Relaxed structures: R-3m CuRhO2(10-14) on F-43m SiGe(110)

3 cells of CuRhO2(10-14) on 3 of SiGe(110), with [20-2-1] along [1-1-2]; the film is strained by +3.9% and +1.0% in the plane and −2.9% along its normal. The learned potential PET-MAD placed the film on the substrate, for up to three pairs of terminations. DFT then relaxed up to 6 Å on each side of the interface, with the rest of the substrate held and the rest of the film rigid, and the same atoms of each slab alone.

The interface (30 Cu, 36 Ge, 6 H, 60 O, 30 Rh and 36 Si atoms), relaxed in r2SCAN+rVV10:
198
Lattice="3.9106 5.5305 0 -7.8213 5.5305 0 0 0 60.48" pbc="T T F"
H 0.014 0.519 7.542
H -1.949 3.64 7.512
H 1.962 3.64 7.512
H -3.897 6.05 7.542
H 0.014 6.05 7.542
H -1.949 9.171 7.512
Si 0.007 1.399 8.749
Si -3.903 6.929 8.749
Si 0.007 6.929 8.749
Ge -1.948 2.748 8.764
Ge -5.858 8.278 8.764
Ge -1.948 8.278 8.764
Si -5.86 4.153 10.683
Si -1.95 4.153 10.683
Si 1.961 4.153 10.683
Ge -7.814 5.533 10.684
Ge -3.903 5.533 10.684
Ge 0.007 5.533 10.684
Si 0.003 1.384 12.637
Ge -1.952 2.767 12.639
Si -3.908 6.914 12.637
Si 0.003 6.914 12.637
Ge -5.862 8.297 12.639
Ge -1.952 8.297 12.639
Ge 0 0 14.593
Si -5.866 4.148 14.593
Si -1.955 4.148 14.593
Si 1.955 4.148 14.593
Ge -3.911 5.53 14.593
Ge 0 5.531 14.593
Si 0 1.383 16.548
Ge -1.955 2.765 16.548
Ge 1.955 2.765 16.548
Si -3.911 6.913 16.548
Si 0 6.913 16.548
Ge -1.955 8.296 16.548
Ge 0 0 18.503
Si -5.866 4.148 18.503
Si -1.955 4.148 18.503
Si 1.955 4.148 18.503
Ge -3.911 5.53 18.503
Ge 0 5.531 18.503
Si 0 1.383 20.458
Ge -1.955 2.765 20.458
Ge 1.955 2.765 20.458
Si -3.911 6.913 20.458
Si 0 6.913 20.458
Ge -1.955 8.296 20.458
Ge 0 0 22.414
Si -5.866 4.148 22.414
Si -1.955 4.148 22.414
Si 1.955 4.148 22.414
Ge -3.911 5.53 22.414
Ge 0 5.531 22.414
Si 0 1.383 24.369
Ge -1.955 2.765 24.369
Ge 1.955 2.765 24.369
Si -3.911 6.913 24.369
Si 0 6.913 24.369
Ge -1.955 8.296 24.369
Si -5.828 4.25 26.24
Ge -3.789 5.474 26.245
Si 2.03 4.122 26.325
Ge 0.057 5.455 26.277
Ge 0.028 0.046 26.388
Si -1.865 4.044 26.443
Si 0.059 7.018 28.044
Si -3.726 6.97 28.053
Ge -1.829 8.398 28.13
Ge -5.735 8.223 28.235
Si 0.174 1.231 28.517
Ge -1.817 2.661 28.544
Ge -3.772 5.601 29.968
O 1.259 5.31 30.089
Ge -0.367 6.072 30.178
Si -5.394 3.866 30.269
Si 2.157 3.973 30.258
Ge -3.519 10.69 30.497
Si -2.092 3.313 30.964
O 1.331 2.932 31.198
O -3.909 6.864 31.218
Rh -2.047 5.529 31.649
Cu -0.302 7.994 31.819
Rh -0.249 3.716 32.38
Rh -5.36 7.292 32.485
Cu -1.797 1.571 32.633
Cu -6.849 5.272 32.783
O 1.203 5.501 33.196
O -1.398 7.265 33.187
O -3.982 9.249 33.235
O 1.145 2.735 33.665
O -1.468 4.605 33.666
O -4.101 6.41 33.7
Rh 2.252 4.217 34.432
Rh -0.36 6.048 34.444
Rh -2.971 7.868 34.395
Cu 0.248 1.476 34.581
Cu -2.254 3.298 34.627
Cu -4.949 5.179 34.65
O 3.295 5.661 35.424
O 0.703 7.51 35.424
O -1.914 9.332 35.409
O 0.715 4.795 35.704
O -1.895 6.634 35.689
O -4.478 8.475 35.681
Cu -0.188 3.512 36.643
Cu -2.788 5.343 36.628
Cu -5.37 7.181 36.636
Rh -0.836 8.105 36.643
Rh -3.439 9.945 36.642
Rh 1.768 6.262 36.652
O -1.084 2.226 37.587
O -3.691 4.069 37.587
O -6.298 5.913 37.587
O 2.859 5.03 37.889
O 0.251 6.873 37.889
O -2.356 8.717 37.889
Rh -0.007 0.982 38.834
Rh -2.614 2.826 38.834
Cu 1.95 3.745 38.832
Rh -5.221 4.67 38.834
Cu -0.657 5.589 38.832
Cu -3.264 7.432 38.832
O 1.04 2.465 39.779
O -1.567 4.308 39.779
O -4.174 6.152 39.779
O -1.535 1.582 40.081
O -4.142 3.425 40.081
O -6.749 5.269 40.081
Rh -0.49 3.065 41.026
Rh -3.097 4.908 41.026
Cu 1.467 5.827 41.024
Rh -5.704 6.752 41.026
Cu -1.14 7.671 41.024
Cu -3.747 9.514 41.024
O 0.557 4.547 41.971
O -2.05 6.39 41.971
O -4.657 8.234 41.971
O 0.589 1.82 42.273
O -2.018 3.664 42.273
O -4.625 5.507 42.273
Cu -0.319 0.536 43.216
Cu -2.926 2.379 43.216
Rh 1.634 3.303 43.218
Cu -5.533 4.223 43.216
Rh -0.973 5.147 43.218
Rh -3.58 6.99 43.218
O 2.681 4.786 44.164
O 0.074 6.629 44.164
O -2.533 8.473 44.164
O 0.106 3.902 44.465
O -2.501 5.746 44.465
O -5.108 7.589 44.465
Cu -0.802 2.618 45.409
Cu -3.409 4.461 45.409
Rh 1.151 5.386 45.411
Cu -6.016 6.305 45.409
Rh -1.456 7.229 45.411
Rh -4.063 9.072 45.411
O -1.712 1.337 46.356
O -4.319 3.181 46.356
O -6.926 5.024 46.356
O 2.23 4.141 46.657
O -0.377 5.985 46.657
O -2.984 7.828 46.657
Cu 1.322 2.856 47.601
Cu -1.285 4.7 47.601
Rh 3.275 5.624 47.603
Cu -3.892 6.543 47.601
Rh 0.668 7.468 47.603
Rh -1.939 9.311 47.603
O 0.415 1.578 48.544
O -2.192 3.422 48.544
O -4.799 5.265 48.544
O 1.74 6.218 48.822
O -0.867 8.062 48.822
O -3.474 9.905 48.822
Cu 0.803 4.899 49.718
Cu -1.804 6.743 49.718
Cu -4.411 8.586 49.718
Rh -1.13 2.161 49.819
Rh -3.737 4.004 49.819
Rh -6.344 5.848 49.819
O -0.099 3.616 50.671
O -2.707 5.459 50.671
O -5.314 7.303 50.671
O -0.104 0.846 50.965
O -2.711 2.69 50.965
O -5.318 4.533 50.965
Cu 2.79 4.942 51.373
Cu 0.183 6.786 51.373
Cu -2.424 8.629 51.373
Rh 1.456 3.049 51.943
Rh -1.151 4.893 51.943
Rh -3.758 6.736 51.943
O 0.254 4.114 52.983
O -2.353 5.958 52.983
O -4.96 7.801 52.983

The strained slab of R-3m CuRhO2(10-14) alone (30 Cu, 60 O and 30 Rh atoms), relaxed in r2SCAN+rVV10:
120
Lattice="3.9106 5.5305 0 -7.8213 5.5305 0 0 0 35.84" pbc="T T F"
O -1.143 3.868 7.081
O -3.751 5.711 7.08
O -6.358 7.554 7.08
Rh 0.289 3.128 8.096
Rh -2.319 4.972 8.096
Rh -4.925 6.815 8.095
Cu -1.06 1.221 8.668
Cu -3.667 3.065 8.668
Cu -6.274 4.908 8.668
O 1.824 5.299 9.061
O -0.783 7.142 9.061
O -3.39 8.986 9.062
O -0.788 4.371 9.372
O -3.395 6.215 9.373
O -6.001 8.058 9.373
Rh 0.249 5.837 10.224
Rh -2.358 7.68 10.224
Rh -4.965 9.524 10.224
Cu -1.69 3.094 10.334
Cu -4.298 4.937 10.334
Cu -6.905 6.781 10.334
O 1.288 7.307 11.227
O -1.319 9.15 11.228
O -3.926 10.994 11.228
O 1.312 4.574 11.493
O -1.295 6.418 11.493
O -3.902 8.261 11.493
Cu 0.408 3.299 12.441
Cu -2.199 5.143 12.441
Rh 2.358 6.054 12.445
Cu -4.806 6.986 12.441
Rh -0.249 7.898 12.445
Rh -2.857 9.741 12.445
O -0.498 2.02 13.385
O -3.106 3.863 13.385
O -5.713 5.707 13.385
O 0.837 6.667 13.687
O -1.77 8.511 13.687
O -4.378 10.354 13.687
Rh -2.028 2.62 14.632
Rh -4.636 4.463 14.632
Cu -0.071 5.382 14.63
Rh -7.243 6.307 14.632
Cu -2.679 7.226 14.63
Cu -5.286 9.069 14.63
O -0.982 4.102 15.578
O -3.589 5.945 15.578
O -6.196 7.789 15.578
O -0.95 1.375 15.879
O -3.557 3.219 15.879
O -6.164 5.062 15.879
Rh 0.096 2.858 16.824
Rh -2.512 4.702 16.824
Cu 2.053 5.621 16.822
Rh -5.119 6.545 16.824
Cu -0.555 7.465 16.822
Cu -3.162 9.308 16.822
O 1.143 4.34 17.77
O -1.464 6.184 17.77
O -4.072 8.027 17.77
O -1.433 3.457 18.071
O -4.04 5.301 18.071
O -6.647 7.144 18.071
Cu -2.341 2.173 19.015
Cu -4.948 4.016 19.015
Rh -0.388 4.941 19.017
Cu -7.555 5.86 19.015
Rh -2.995 6.784 19.017
Rh -5.602 8.627 19.017
O 0.66 6.423 19.962
O -1.947 8.266 19.962
O -4.555 10.11 19.962
O 0.691 3.696 20.263
O -1.916 5.54 20.263
O -4.523 7.383 20.263
Cu -0.217 2.411 21.207
Cu -2.824 4.255 21.207
Rh 1.737 5.179 21.209
Cu -5.431 6.098 21.207
Rh -0.871 7.023 21.209
Rh -3.478 8.866 21.209
O -1.127 1.131 22.154
O -3.734 2.974 22.154
O -6.341 4.818 22.154
O 0.208 5.778 22.455
O -2.399 7.622 22.455
O -5.006 9.465 22.455
Cu -0.7 4.494 23.399
Cu -3.307 6.337 23.399
Rh 1.254 7.261 23.401
Cu -5.914 8.181 23.399
Rh -1.353 9.105 23.401
Rh -3.961 10.948 23.401
O -1.607 3.215 24.342
O -4.214 5.059 24.342
O -6.821 6.902 24.342
O 2.326 6.012 24.62
O -0.281 7.856 24.62
O -2.888 9.699 24.62
Cu 1.388 4.693 25.516
Cu -1.219 6.536 25.516
Cu -3.826 8.38 25.516
Rh -0.544 1.954 25.618
Rh -3.151 3.798 25.618
Rh -5.759 5.641 25.618
O 0.486 3.409 26.469
O -2.121 5.253 26.469
O -4.728 7.096 26.469
O -2.126 2.483 26.763
O -4.733 4.327 26.763
O -7.34 6.17 26.763
Cu 0.768 6.58 27.171
Cu -1.839 8.423 27.171
Cu -4.446 10.267 27.171
Rh -0.566 4.686 27.741
Rh -3.173 6.53 27.741
Rh -5.78 8.373 27.741
O 0.839 3.908 28.781
O -1.768 5.752 28.781
O -4.375 7.595 28.781
